Relaxed crystal structures

PbS3 (P21/m), relaxed in optB86b-vdW:
{"group": "P2_1/m", "cell": {"a": 5.625, "b": 4.068, "c": 9.125, "beta": 104.54}, "sites": [["Pb", "2e", 0.2019, 0.25, 0.3564], ["S", "2e", 0.3501, 0.25, 0.8566], ["S", "2e", 0.6978, 0.25, 0.9428], ["S", "2e", 0.7257, 0.25, 0.4405]]}

Ca3PbS4 (Pmmm), relaxed in optB86b-vdW:
{"group": "Pmmm", "cell": {"a": 4.049, "b": 5.749, "c": 8.147}, "sites": [["Ca", "1a", 0, 0, 0], ["Ca", "2t", 0.5, 0.5, 0.2472], ["Pb", "1c", 0, 0, 0.5], ["S", "1e", 0, 0.5, 0], ["S", "1g", 0, 0.5, 0.5], ["S", "2s", 0.5, 0, 0.2368]]}

Ca3PbS4 (R-3m), relaxed in optB86b-vdW:
{"group": "R-3m", "cell": {"a": 4.045, "c": 40.035}, "sites": [["Pb", "3a", 0, 0, 0], ["Ca", "3b", 0, 0, 0.5], ["Ca", "6c", 0, 0, 0.2476], ["S", "6c", 0, 0, 0.1262], ["S", "6c", 0, 0, 0.3793]]}

SrPb3S4 (R-3m), relaxed in optB86b-vdW:
{"group": "R-3m", "cell": {"a": 4.225, "c": 41.394}, "sites": [["Sr", "3a", 0, 0, 0], ["Pb", "3b", 0, 0, 0.5], ["Pb", "6c", 0, 0, 0.2496], ["S", "6c", 0, 0, 0.1252], ["S", "6c", 0, 0, 0.3746]]}

PbS (Fm-3m), relaxed in optB86b-vdW:
{"group": "Fm-3m", "cell": {"a": 5.956}, "sites": [["Pb", "4a", 0, 0, 0], ["S", "4b", 0.5, 0.5, 0.5]]}

Pb2Bi2Po2S3 (P-3m1), relaxed in optB86b-vdW:
{"group": "P-3m1", "cell": {"a": 4.282, "c": 17}, "sites": [["Pb", "2d", "1/3", "2/3", 0.0991], ["Bi", "2c", 0, 0, 0.2991], ["Po", "2d", "1/3", "2/3", 0.4105], ["S", "1a", 0, 0, 0], ["S", "2d", "1/3", "2/3", 0.8024]]}

Li2PbGeS4 (I-42m), relaxed in optB86b-vdW:
{"group": "I-42m", "cell": {"a": 6.525, "c": 7.797}, "sites": [["Li", "4d", 0, 0.5, 0.25], ["Pb", "2a", 0, 0, 0], ["Ge", "2b", 0, 0, 0.5], ["S", "8i", 0.1987, 0.1987, 0.3364]]}

Na2Pb3S4 (C2/m), relaxed in optB86b-vdW:
{"group": "C2/m", "cell": {"a": 13.87, "b": 4.241, "c": 10.835, "beta": 129.03}, "sites": [["Na", "4i", 0.3651, 0, 0.6395], ["Pb", "2a", 0, 0, 0], ["Pb", "4i", 0.176, 0, 0.7822], ["S", "4i", 0.2448, 0, 0.32], ["S", "4i", 0.3964, 0, 0.0818]]}

Na2Pb3S4 (R-3m), relaxed in optB86b-vdW:
{"group": "R-3m", "cell": {"a": 4.328, "c": 41.962}, "sites": [["Pb", "3a", 0, 0, 0], ["Pb", "6c", 0, 0, 0.4128], ["S", "6c", 0, 0, 0.2936], ["S", "6c", 0, 0, 0.1206], ["Na", "6c", 0, 0, 0.1896]]}
